Relaxed structures from a DFT study of the Σ33 (118)[1-10] symmetric tilt grain boundary in bcc Mo

They can include metastable forms and reference structures, such as a clean host or a free molecule. Learned potentials proposed many of the starting structures, and made any amorphous part.

One form of the boundary (Mo66), relaxed in r2SCAN:
66
Lattice="4.4559 0 0 2.2279 9.0499 0 0 0 26.1273" pbc="T T T"
Mo 2.228 8.908 0.252
Mo 2.228 2.042 0.607
Mo 4.456 4.258 0.984
Mo 2.228 6.464 1.47
Mo 4.456 8.62 1.864
Mo 4.456 1.763 2.132
Mo 2.228 4.013 2.466
Mo 4.456 6.2 3.076
Mo 2.228 8.338 3.461
Mo 2.228 1.461 3.679
Mo 4.456 3.746 3.932
Mo 2.228 5.986 4.644
Mo 4.456 1.246 5.218
Mo 4.456 8.084 5.221
Mo 2.228 3.474 5.319
Mo 4.456 3.474 6.699
Mo 2.228 1.246 6.8
Mo 2.228 8.084 6.797
Mo 4.456 5.986 7.374
Mo 2.228 3.746 8.086
Mo 4.456 1.461 8.339
Mo 4.456 8.338 8.557
Mo 2.228 6.2 8.942
Mo 4.456 4.013 9.552
Mo 2.228 1.763 9.886
Mo 2.228 8.62 10.154
Mo 4.456 6.464 10.548
Mo 2.228 4.258 11.034
Mo 4.456 2.042 11.411
Mo 4.456 8.908 11.766
Mo 2.228 6.727 12.089
Mo 4.456 4.525 12.541
Mo 2.228 2.323 12.993
Mo 4.456 0.142 13.316
Mo 4.456 7.008 13.67
Mo 2.228 4.792 14.048
Mo 4.456 2.585 14.534
Mo 2.228 0.43 14.928
Mo 2.228 7.287 15.196
Mo 4.456 5.037 15.529
Mo 2.228 2.85 16.14
Mo 4.456 0.712 16.525
Mo 4.456 7.589 16.742
Mo 2.228 5.304 16.996
Mo 4.456 3.064 17.708
Mo 2.228 0.966 18.285
Mo 2.228 7.804 18.281
Mo 4.456 5.575 18.382
Mo 2.228 5.575 19.763
Mo 4.456 0.966 19.861
Mo 4.456 7.804 19.864
Mo 2.228 3.064 20.438
Mo 4.456 5.304 21.15
Mo 2.228 7.589 21.403
Mo 2.228 0.712 21.621
Mo 4.456 2.85 22.006
Mo 2.228 5.037 22.616
Mo 4.456 7.287 22.949
Mo 4.456 0.43 23.218
Mo 2.228 2.585 23.612
Mo 4.456 4.792 24.098
Mo 2.228 7.008 24.475
Mo 2.228 0.142 24.83
Mo 4.456 2.323 25.152
Mo 2.228 4.525 25.605
Mo 4.456 6.727 26.057

One form of the boundary (Mo132), relaxed in r2SCAN:
132
Lattice="8.9117 0 0 2.2279 9.0499 0 0 0 26.0053" pbc="T T T"
Mo 4.461 0.964 0.394
Mo 8.908 0.965 0.397
Mo 2.226 3.158 0.783
Mo 6.687 3.153 0.829
Mo 4.458 5.33 1.133
Mo 8.91 5.344 1.169
Mo 2.226 7.541 1.459
Mo 6.688 7.539 1.462
Mo 2.229 0.711 1.865
Mo 6.683 0.707 1.979
Mo 4.458 2.895 2.397
Mo 8.91 2.9 2.406
Mo 6.684 5.019 2.73
Mo 2.227 5.063 2.702
Mo 4.461 7.249 2.934
Mo 8.909 7.312 3.021
Mo 4.469 0.469 3.429
Mo 8.899 0.469 3.428
Mo 2.226 2.69 3.944
Mo 6.687 2.479 4.234
Mo 4.473 4.773 4.284
Mo 8.895 4.786 4.293
Mo 2.247 6.996 4.436
Mo 6.666 6.991 4.438
Mo 2.226 0.2 4.725
Mo 5.401 0.197 5.908
Mo 7.975 0.2 5.908
Mo 4.332 2.462 5.908
Mo 9.04 2.476 5.908
Mo 6.678 4.616 5.908
Mo 2.237 4.671 5.908
Mo 4.461 6.822 5.908
Mo 8.91 6.849 5.908
Mo 2.226 0.2 7.092
Mo 2.247 6.996 7.381
Mo 6.666 6.991 7.379
Mo 4.473 4.773 7.533
Mo 8.895 4.786 7.524
Mo 6.687 2.479 7.583
Mo 2.226 2.69 7.873
Mo 4.469 0.469 8.388
Mo 8.899 0.469 8.389
Mo 8.909 7.312 8.796
Mo 4.461 7.249 8.883
Mo 6.684 5.019 9.087
Mo 2.227 5.063 9.115
Mo 4.458 2.895 9.42
Mo 8.91 2.9 9.411
Mo 6.683 0.707 9.838
Mo 2.229 0.711 9.952
Mo 2.226 7.541 10.358
Mo 6.688 7.539 10.355
Mo 8.91 5.344 10.648
Mo 4.458 5.33 10.684
Mo 2.226 3.158 11.034
Mo 6.687 3.153 10.988
Mo 4.461 0.964 11.423
Mo 8.908 0.965 11.42
Mo 8.91 7.809 11.845
Mo 4.458 7.815 11.892
Mo 2.227 5.618 12.244
Mo 6.685 5.612 12.228
Mo 4.455 3.438 12.592
Mo 8.912 3.432 12.576
Mo 6.681 1.235 12.928
Mo 2.23 1.24 12.975
Mo 2.232 8.085 13.4
Mo 6.679 8.086 13.397
Mo 4.453 5.897 13.831
Mo 8.914 5.891 13.785
Mo 6.682 3.72 14.136
Mo 2.23 3.705 14.172
Mo 4.452 1.511 14.465
Mo 8.913 1.509 14.461
Mo 8.91 8.339 14.868
Mo 4.457 8.342 14.982
Mo 2.23 6.15 15.408
Mo 6.682 6.155 15.399
Mo 4.456 4.031 15.733
Mo 8.912 3.987 15.704
Mo 6.679 1.801 15.936
Mo 2.231 1.738 16.024
Mo 2.241 8.58 16.43
Mo 6.671 8.581 16.432
Mo 8.914 6.36 16.946
Mo 4.452 6.571 17.236
Mo 2.245 4.264 17.296
Mo 6.667 4.277 17.287
Mo 4.474 2.058 17.441
Mo 8.893 2.054 17.439
Mo 8.913 8.85 17.728
Mo 2.229 2.201 18.911
Mo 6.679 2.228 18.911
Mo 4.461 4.434 18.911
Mo 8.903 4.379 18.911
Mo 2.1 6.574 18.911
Mo 6.807 6.588 18.911
Mo 3.165 8.85 18.911
Mo 5.739 8.853 18.911
Mo 8.913 8.85 20.095
Mo 4.474 2.058 20.382
Mo 8.893 2.054 20.384
Mo 2.245 4.264 20.527
Mo 6.667 4.277 20.535
Mo 4.452 6.571 20.586
Mo 8.914 6.36 20.876
Mo 2.241 8.58 21.392
Mo 6.671 8.581 21.391
Mo 2.231 1.738 21.799
Mo 6.679 1.801 21.886
Mo 4.456 4.031 22.089
Mo 8.912 3.987 22.118
Mo 2.23 6.15 22.414
Mo 6.682 6.155 22.423
Mo 4.457 8.342 22.841
Mo 8.91 8.339 22.955
Mo 4.452 1.511 23.358
Mo 8.913 1.509 23.361
Mo 2.23 3.705 23.651
Mo 6.682 3.72 23.687
Mo 4.453 5.897 23.991
Mo 8.914 5.891 24.037
Mo 2.232 8.085 24.422
Mo 6.679 8.086 24.426
Mo 2.23 1.24 24.848
Mo 6.681 1.235 24.894
Mo 4.455 3.438 25.231
Mo 8.912 3.432 25.246
Mo 2.227 5.618 25.579
Mo 6.685 5.612 25.594
Mo 4.458 7.815 25.931
Mo 8.91 7.809 25.977

One form of the boundary (Mo130), relaxed in r2SCAN:
130
Lattice="8.9117 0 0 2.2279 9.0499 0 0 0 25.616" pbc="T T T"
Mo 4.458 0.923 0.434
Mo 8.913 0.927 0.441
Mo 2.231 3.111 0.827
Mo 6.684 3.099 0.849
Mo 4.46 5.293 1.136
Mo 8.91 5.302 1.159
Mo 2.229 7.515 1.45
Mo 6.686 7.514 1.452
Mo 2.232 0.666 1.969
Mo 6.684 0.661 2.03
Mo 4.449 2.837 2.428
Mo 8.922 2.84 2.43
Mo 2.228 5 2.691
Mo 6.686 4.98 2.697
Mo 4.459 7.252 2.93
Mo 8.912 7.291 2.992
Mo 0.111 0.444 3.514
Mo 4.35 0.435 3.512
Mo 2.227 2.547 4.132
Mo 6.685 2.489 4.164
Mo 4.456 4.743 4.231
Mo 8.913 4.76 4.244
Mo 2.242 6.979 4.37
Mo 6.67 6.966 4.374
Mo 5.439 0.196 5.816
Mo 7.922 0.203 5.805
Mo 4.397 2.516 5.828
Mo 8.971 2.53 5.829
Mo 6.677 4.633 5.831
Mo 2.234 4.676 5.831
Mo 4.457 6.847 5.782
Mo 8.908 6.833 5.823
Mo 2.223 0.307 6.448
Mo 2.267 7.034 7.241
Mo 6.639 7.021 7.243
Mo 4.459 4.812 7.416
Mo 8.902 4.811 7.428
Mo 6.678 2.534 7.526
Mo 2.227 2.661 7.629
Mo 4.358 0.494 8.16
Mo 9.002 0.497 8.157
Mo 8.909 7.372 8.649
Mo 4.454 7.326 8.706
Mo 2.229 5.091 8.972
Mo 6.677 5.063 8.959
Mo 8.91 2.921 9.247
Mo 4.453 2.916 9.25
Mo 2.225 0.743 9.689
Mo 6.682 0.739 9.654
Mo 2.227 7.588 10.193
Mo 6.681 7.587 10.188
Mo 4.456 5.377 10.526
Mo 8.907 5.394 10.504
Mo 6.684 3.185 10.826
Mo 2.223 3.19 10.853
Mo 4.46 1.003 11.222
Mo 8.904 1.004 11.22
Mo 4.453 7.862 11.731
Mo 8.91 7.861 11.698
Mo 2.226 5.665 12.07
Mo 6.682 5.663 12.062
Mo 4.452 3.474 12.41
Mo 8.911 3.471 12.402
Mo 6.682 1.274 12.738
Mo 2.226 1.267 12.775
Mo 2.226 8.123 13.249
Mo 6.682 8.126 13.242
Mo 8.909 5.939 13.635
Mo 4.456 5.951 13.657
Mo 6.679 3.757 13.944
Mo 2.23 3.748 13.967
Mo 4.453 1.536 14.26
Mo 8.91 1.535 14.258
Mo 4.456 8.389 14.838
Mo 8.908 8.384 14.777
Mo 2.218 6.21 15.238
Mo 6.691 6.213 15.236
Mo 4.454 4.07 15.505
Mo 8.912 4.05 15.499
Mo 6.68 1.798 15.738
Mo 2.228 1.759 15.8
Mo 6.79 8.615 16.32
Mo 11.029 8.606 16.322
Mo 8.913 6.503 16.94
Mo 6.683 4.307 17.039
Mo 4.455 6.561 16.972
Mo 2.227 4.29 17.052
Mo 4.47 2.084 17.182
Mo 8.898 2.071 17.178
Mo 2.232 2.216 18.631
Mo 6.682 2.203 18.59
Mo 4.462 4.417 18.639
Mo 8.906 4.374 18.639
Mo 2.169 6.52 18.637
Mo 6.743 6.534 18.636
Mo 3.218 8.847 18.613
Mo 5.701 8.854 18.624
Mo 8.917 8.742 19.256
Mo 8.873 2.016 20.049
Mo 4.501 2.029 20.051
Mo 2.237 4.239 20.236
Mo 6.681 4.238 20.224
Mo 4.461 6.516 20.334
Mo 8.913 6.389 20.437
Mo 2.138 8.553 20.965
Mo 6.782 8.556 20.968
Mo 2.231 1.678 21.457
Mo 6.685 1.724 21.514
Mo 4.462 3.987 21.767
Mo 8.91 3.959 21.78
Mo 2.229 6.129 22.055
Mo 6.687 6.133 22.058
Mo 4.457 8.311 22.462
Mo 8.914 8.307 22.497
Mo 4.459 1.463 22.996
Mo 8.913 1.462 23.001
Mo 2.232 3.656 23.312
Mo 6.684 3.673 23.334
Mo 4.456 5.865 23.634
Mo 8.917 5.86 23.661
Mo 2.236 8.046 24.028
Mo 6.68 8.047 24.03
Mo 2.229 1.189 24.506
Mo 6.686 1.188 24.539
Mo 4.458 3.387 24.87
Mo 8.914 3.385 24.878
Mo 2.228 5.579 25.21
Mo 6.687 5.576 25.218
Mo 4.458 7.776 25.546
Mo 8.914 7.783 25.583

One form of the boundary (Mo64), relaxed in r2SCAN:
64
Lattice="4.4559 0 0 2.2279 9.0499 0 0 0 25.0687" pbc="T T T"
Mo 1.681 3.628 0.04
Mo 3.912 5.829 0.397
Mo 6.117 8.018 0.81
Mo 1.66 1.166 1.171
Mo 3.909 3.353 1.589
Mo 1.68 5.55 1.951
Mo 3.885 7.74 2.364
Mo 3.888 0.89 2.72
Mo 1.692 3.076 3.135
Mo 3.916 5.28 3.491
Mo 6.086 7.466 3.91
Mo 1.633 0.62 4.265
Mo 3.975 2.809 4.683
Mo 1.764 5.027 5.046
Mo 3.774 7.204 5.46
Mo 3.721 0.38 5.785
Mo 1.887 2.575 6.281
Mo 4.215 4.715 6.521
Mo 5.703 7.052 7.157
Mo 1.202 0.035 7.26
Mo 2.325 4.565 8.034
Mo 4.602 2.528 8.145
Mo 3.093 0.2 8.771
Mo 2.995 7.104 9.018
Mo 4.84 4.912 9.508
Mo 2.664 2.685 9.836
Mo 0.647 0.507 10.248
Mo 5.087 7.34 10.611
Mo 2.749 5.151 11.029
Mo 4.974 2.948 11.385
Mo 2.802 0.762 11.804
Mo 2.806 7.608 12.16
Mo 5.003 5.422 12.574
Mo 2.772 3.221 12.931
Mo 0.567 1.032 13.344
Mo 5.024 7.884 13.706
Mo 2.774 5.697 14.123
Mo 5.003 3.5 14.485
Mo 2.799 1.31 14.898
Mo 2.796 8.16 15.254
Mo 4.992 5.974 15.669
Mo 2.768 3.77 16.026
Mo 0.598 1.584 16.445
Mo 5.051 8.43 16.8
Mo 2.709 6.241 17.217
Mo 4.92 4.023 17.581
Mo 2.91 1.845 17.994
Mo 2.963 8.67 18.319
Mo 4.797 6.475 18.815
Mo 2.469 4.334 19.056
Mo 0.981 1.998 19.692
Mo 5.482 9.015 19.795
Mo 4.359 4.485 20.568
Mo 2.082 6.522 20.679
Mo 3.591 8.849 21.306
Mo 3.689 1.946 21.552
Mo 1.844 4.138 22.042
Mo 4.02 6.364 22.371
Mo 6.037 8.543 22.782
Mo 1.597 1.71 23.145
Mo 3.935 3.899 23.564
Mo 1.71 6.102 23.919
Mo 3.882 8.288 24.338
Mo 3.878 1.442 24.694

One form of the boundary (Mo64), relaxed in r2SCAN:
64
Lattice="4.4559 0 0 2.2279 9.0499 0 0 0 25.3407" pbc="T T T"
Mo 4.456 6.32 0.24
Mo 2.228 8.483 0.57
Mo 2.228 1.628 0.778
Mo 4.456 3.885 1.275
Mo 2.228 6.077 1.888
Mo 4.456 8.194 2.158
Mo 4.456 1.403 2.293
Mo 2.228 3.601 2.557
Mo 2.228 1.212 3.759
Mo 4.456 5.824 3.758
Mo 2.228 8.095 3.76
Mo 2.228 3.608 4.961
Mo 4.456 1.407 5.225
Mo 4.456 8.197 5.361
Mo 2.228 6.082 5.633
Mo 4.456 3.89 6.242
Mo 2.228 1.633 6.74
Mo 2.228 8.488 6.949
Mo 4.456 6.324 7.279
Mo 2.228 4.149 7.828
Mo 4.456 1.931 8.238
Mo 4.456 8.771 8.526
Mo 2.228 6.579 8.863
Mo 4.456 4.389 9.298
Mo 2.228 2.202 9.775
Mo 4.456 0.002 10.094
Mo 4.456 6.852 10.414
Mo 2.228 4.665 10.89
Mo 4.456 2.476 11.326
Mo 2.228 0.284 11.663
Mo 2.228 7.124 11.951
Mo 4.456 4.906 12.359
Mo 2.228 2.73 12.911
Mo 4.456 0.567 13.24
Mo 4.456 7.422 13.448
Mo 2.228 5.165 13.946
Mo 4.456 2.973 14.558
Mo 2.228 0.856 14.829
Mo 2.228 7.647 14.963
Mo 4.456 5.448 15.227
Mo 4.456 0.955 16.43
Mo 2.228 3.225 16.428
Mo 4.456 7.838 16.429
Mo 4.456 5.442 17.631
Mo 2.228 7.643 17.895
Mo 2.228 0.852 18.031
Mo 4.456 2.968 18.303
Mo 2.228 5.16 18.912
Mo 4.456 7.417 19.41
Mo 4.456 0.562 19.619
Mo 2.228 2.726 19.949
Mo 4.456 4.901 20.499
Mo 2.228 7.119 20.908
Mo 2.228 0.279 21.196
Mo 4.456 2.471 21.533
Mo 2.228 4.66 21.969
Mo 4.456 6.848 22.445
Mo 2.228 9.047 22.765
Mo 2.228 2.198 23.084
Mo 4.456 4.385 23.56
Mo 2.228 6.574 23.997
Mo 4.456 8.766 24.333
Mo 4.456 1.926 24.621
Mo 2.228 4.144 25.03

The cleaved cell (Mo64), relaxed in r2SCAN:
64
Lattice="4.4559 0 0 2.2279 9.0499 0 0 0 38.0687" pbc="T T F"
Mo 2.763 4.428 6.966
Mo 4.983 2.682 7.247
Mo 2.802 0.274 7.687
Mo 2.759 6.965 8.032
Mo 4.993 4.867 8.325
Mo 2.767 2.644 8.684
Mo 0.542 0.481 9.008
Mo 4.998 7.374 9.401
Mo 2.769 5.186 9.869
Mo 4.996 2.953 10.269
Mo 2.772 0.749 10.681
Mo 2.773 7.63 11.026
Mo 4.996 5.441 11.415
Mo 2.767 3.223 11.786
Mo 0.547 1.03 12.175
Mo 5.002 7.892 12.546
Mo 2.764 5.703 12.975
Mo 4.992 3.505 13.351
Mo 2.784 1.32 13.751
Mo 2.78 8.168 14.112
Mo 4.981 5.974 14.51
Mo 2.753 3.774 14.877
Mo 0.579 1.589 15.283
Mo 5.036 8.434 15.644
Mo 2.697 6.244 16.066
Mo 4.907 4.029 16.434
Mo 2.894 1.848 16.845
Mo 2.949 8.672 17.177
Mo 4.791 6.48 17.659
Mo 2.461 4.337 17.906
Mo 0.957 2.009 18.538
Mo 5.465 9.022 18.645
Mo 4.351 4.497 19.424
Mo 2.071 6.534 19.53
Mo 3.575 8.862 20.163
Mo 3.677 1.955 20.41
Mo 1.835 4.147 20.891
Mo 4.008 6.373 21.224
Mo 6.021 8.554 21.635
Mo 1.583 1.719 22.003
Mo 3.922 3.909 22.425
Mo 1.693 6.114 22.786
Mo 3.867 8.299 23.191
Mo 3.867 1.449 23.559
Mo 1.666 3.643 23.957
Mo 3.898 5.845 24.318
Mo 6.106 8.03 24.717
Mo 1.65 1.178 25.093
Mo 3.888 3.367 25.523
Mo 1.661 5.555 25.893
Mo 3.881 7.748 26.282
Mo 3.882 0.916 26.653
Mo 1.66 3.105 27.042
Mo 3.886 5.274 27.388
Mo 6.11 7.478 27.8
Mo 1.655 0.661 28.2
Mo 3.884 2.849 28.668
Mo 1.656 5.005 29.061
Mo 3.881 7.169 29.385
Mo 3.879 0.342 29.744
Mo 1.645 2.44 30.036
Mo 3.916 4.799 30.382
Mo 6.097 7.206 30.821
Mo 3.877 8.953 31.103

The cleaved cell (Mo64), relaxed in r2SCAN:
64
Lattice="4.4559 0 0 2.2279 9.0499 0 0 0 38.0687" pbc="T T F"
Mo 0.557 2.251 6.803
Mo 2.786 0.472 7.094
Mo 2.785 7.125 7.525
Mo 5.012 4.763 7.865
Mo 2.786 2.67 8.156
Mo 0.559 0.449 8.519
Mo 5.015 7.332 8.838
Mo 2.787 5.178 9.243
Mo 5.014 2.987 9.705
Mo 2.788 0.756 10.111
Mo 2.79 7.599 10.509
Mo 5.012 5.43 10.874
Mo 2.782 3.243 11.238
Mo 0.563 1.025 11.64
Mo 5.02 7.878 11.996
Mo 2.782 5.697 12.395
Mo 5.009 3.503 12.802
Mo 2.798 1.309 13.197
Mo 2.798 8.164 13.571
Mo 4.999 5.977 13.964
Mo 2.771 3.766 14.322
Mo 0.595 1.583 14.74
Mo 5.053 8.429 15.091
Mo 2.718 6.238 15.503
Mo 4.926 4.025 15.885
Mo 2.91 1.842 16.286
Mo 2.962 8.667 16.629
Mo 4.812 6.478 17.111
Mo 2.479 4.329 17.36
Mo 0.973 2.011 17.978
Mo 5.479 9.024 18.096
Mo 4.364 4.511 18.877
Mo 2.101 6.541 18.961
Mo 3.589 8.872 19.616
Mo 3.694 1.967 19.852
Mo 1.848 4.159 20.341
Mo 4.025 6.383 20.681
Mo 6.036 8.567 21.083
Mo 1.601 1.732 21.447
Mo 3.938 3.919 21.879
Mo 1.713 6.125 22.213
Mo 3.884 8.306 22.652
Mo 3.884 1.464 23.008
Mo 1.683 3.649 23.403
Mo 3.911 5.846 23.784
Mo 6.122 8.041 24.176
Mo 1.667 1.19 24.538
Mo 3.906 3.37 24.975
Mo 1.678 5.578 25.3
Mo 3.897 7.764 25.755
Mo 3.898 0.907 26.112
Mo 1.675 3.095 26.49
Mo 3.903 5.306 26.883
Mo 6.129 7.516 27.273
Mo 1.674 0.661 27.621
Mo 3.903 2.813 28.1
Mo 1.673 5.03 28.381
Mo 3.901 7.229 28.9
Mo 3.901 0.355 29.235
Mo 1.674 2.572 29.597
Mo 3.903 4.733 29.973
Mo 1.677 6.815 30.27
Mo 1.676 0.129 30.555
Mo 1.673 4.511 31.266
